Relaxed point defects in ScBiPd6 (Fm-3m)

Each is one defect in a periodic cell, named by the atoms that it adds and removes. Nearby atoms may have rearranged, and its site needn't be the most stable one. Unless it was free, the lattice is the bulk crystal's, which may come from another functional.

One Pd vacancy (Bi6Pd35Sc6), relaxed in r2SCAN:
47
Lattice="8.0659 4.033 -4.033 4.033 -8.0659 -4.033 -8.0659 4.033 -4.033" pbc="T T T"
Pd 4.033 -2.002 -10.092
Pd 2.024 0.011 -10.088
Pd 2.024 4.023 -10.075
Bi 0.02 -4.035 -8.06
Sc 4.033 -4.025 -8.058
Bi 8.046 -4.027 -8.068
Pd -2.024 -2.022 -8.055
Pd 2.032 -2.003 -8.065
Pd 6.034 -2.003 -8.067
Pd 10.09 -2.024 -8.056
Sc 0 0 -8.066
Bi 4.033 0.078 -8.144
Pd 2.024 2.022 -8.076
Bi -0.02 4.035 -8.072
Sc -4.033 -4.009 -8.042
Pd -2.024 -4.023 -6.057
Pd 8.069 -2.016 -6.05
Pd 2.032 -0.001 -6.063
Pd 6.034 0.001 -6.063
Pd 4.033 2.026 -6.064
Pd 2.011 4.036 -6.06
Pd 4.033 -6.059 -6.035
Pd 2.032 -4.034 -6.036
Pd 6.034 -4.032 -6.036
Pd -0.003 -2.017 -6.049
Pd 4.033 -2.016 -6.049
Pd -2.024 -0.011 -6.043
Pd -4.033 2.002 -6.04
Pd 0 2.023 -6.043
Pd -2.016 4.033 -6.049
Sc -4.033 -0.024 -4.057
Bi 4.033 -4.111 -3.955
Sc 0 -4.033 -4.033
Pd -2.024 -2.009 -4.043
Pd 2.032 -2.03 -4.032
Pd 6.034 -2.03 -4.034
Bi 0.02 -0.006 -4.031
Sc 4.033 -0.008 -4.04
Pd -6.049 2.016 -4.033
Pd -2.011 2.006 -4.03
Pd 2.016 2.016 -4.033
Pd 6.044 2.027 -4.036
Pd 0 -2.009 -2.009
Pd -2.016 0 -2.016
Pd 2.022 -0.003 -2.006
Pd -4.033 2.009 -2.024
Pd 4.033 2.01 -2.023
